Relaxed surfaces of TiCoNi2 (P4/mmm)

Miller indices refer to the conventional cell with roughly a = 3.6 Å, c = 3.6 Å. A slab's termination, or an adsorbate's site, needn't be the most stable one. Unless it was free, the lattice is the bulk crystal's, which may come from another functional.

A (111) slab (5 Co, 10 Ni and 5 Ti atoms, net moment 5.5 μB), relaxed in r2SCAN:
20
Lattice="4.984 0 0 2.492 4.4323 0 0 0 22.9434" pbc="T T F"
Co 2.492 0.037 7.376
Ti 4.984 0.028 7.354
Ni 3.741 2.261 7.39
Ni 6.227 2.261 7.39
Ni 1.238 0.808 9.418
Ni 3.746 0.808 9.418
Ti 4.984 3.024 9.36
Co 2.492 3.05 9.393
Ti 2.492 1.63 11.472
Co 4.984 1.63 11.472
Ni 3.738 3.846 11.472
Ni 6.23 3.846 11.472
Ni 3.746 2.453 13.526
Ni 6.222 2.453 13.526
Co 2.492 0.21 13.551
Ti 4.984 0.236 13.583
Ni 1.243 1 15.554
Ni 3.741 1 15.554
Co 2.492 3.224 15.568
Ti 4.984 3.232 15.589

A (001) slab (3 Co, 6 Ni and 3 Ti atoms, net moment 3.5 μB), relaxed in r2SCAN with the first 4 atoms held:
12
Lattice="3.5242 0 0 0 3.5242 0 0 0 23.8636" pbc="T T F"
Ti 0 0 11.015
Co 1.762 1.762 11.015
Ni 1.762 0 12.848
Ni 0 1.762 12.848
Ti 0 0 7.239
Co 1.762 1.762 7.534
Ni 1.762 0 9.176
Ni 0 1.762 9.176
Ti 0 0 14.716
Co 1.762 1.762 14.693
Ni 1.762 0 16.421
Ni 0 1.762 16.421

A (100) slab (3 Co, 6 Ni and 3 Ti atoms, net moment 2.8 μB), relaxed in r2SCAN with the first 4 atoms held:
12
Lattice="3.5242 0 0 0 3.6654 0 0 0 23.5106" pbc="T T F"
Co 1.762 0 10.874
Ni 0 1.833 10.874
Ti 0 0 12.636
Ni 1.762 1.833 12.636
Co 1.762 0 7.274
Ni 0 1.833 7.383
Ti 0 0 9.09
Ni 1.762 1.833 9.098
Co 1.762 0 14.445
Ni 0 1.833 14.389
Ni 1.762 1.833 16.027
Ti 0 0 16.169

A (101) slab (5 Co, 10 Ni and 5 Ti atoms, net moment 5 μB), relaxed in r2SCAN with the first 8 atoms held:
20
Lattice="3.5242 0 0 0 5.0849 0 0 0 26.1321" pbc="T T F"
Co 1.762 1.421 11.161
Ni 1.762 3.963 11.161
Ti 0 0.2 12.431
Ni 0 2.742 12.431
Ni 1.762 1.521 13.701
Co 1.762 4.063 13.701
Ni 0 0.299 14.971
Ti 0 2.842 14.971
Ni 0 2.589 7.502
Ti 0 5.074 7.478
Co 1.762 3.906 8.546
Ni 1.762 1.318 8.583
Ni 0 0.104 9.881
Ti 0 2.647 9.886
Co 1.762 1.605 16.234
Ni 1.762 4.152 16.224
Ti 0 0.378 17.52
Ni 0 2.924 17.54
Ni 1.762 1.632 18.682
Co 1.762 4.144 18.753
